Relaxed surfaces of PbLaBi3Nb2O11Te (P21)

Miller indices refer to the conventional cell with roughly a = 5.6 Å, b = 5.6 Å, c = 18.9 Å, beta = 89.9°. A slab's termination, or an adsorbate's site, needn't be the most stable one. Unless it was free, the lattice is the bulk crystal's, which may come from another functional.

A (001) slab (6 Bi, 2 La, 4 Nb, 22 O, 2 Pb and 2 Te atoms), relaxed in r2SCAN:
38
Lattice="5.5893 0 0 0 5.6194 0 0 0 34.3778" pbc="T T F"
Te 4.192 2.761 7.932
Bi 4.2 5.292 9.72
Bi 1.492 2.613 9.759
O 0.104 1.175 10.913
O 0.064 4.117 10.941
O 2.745 1.199 11.015
O 2.772 4.089 11.019
Bi 1.355 5.452 12.138
La 4.275 2.502 12.319
O 4.483 0.138 13.238
O 1.07 2.789 13.225
O 3.054 1.712 14.948
Nb 1.424 2.729 15.023
O 2.666 4.44 15.008
Nb 4.216 5.539 15.055
O 0.175 1.356 15.433
O 5.503 4.164 15.356
O 3.947 0.165 17.165
Pb 4.182 2.592 17.175
O 1.692 2.975 17.212
Pb 1.457 5.402 17.203
O 5.464 4.166 18.945
O 0.136 1.354 19.022
Nb 1.423 2.729 19.323
O 2.973 1.631 19.37
O 2.585 4.521 19.43
Nb 4.215 5.539 19.355
O 1.156 2.947 21.14
O 4.569 5.599 21.153
La 1.365 5.312 22.059
Bi 4.284 2.642 22.24
O 2.867 1.279 23.358
O 5.576 1.307 23.436
O 2.894 4.009 23.362
O 5.535 3.985 23.464
Bi 4.147 5.423 24.619
Bi 1.439 2.483 24.658
Te 1.447 5.57 26.446
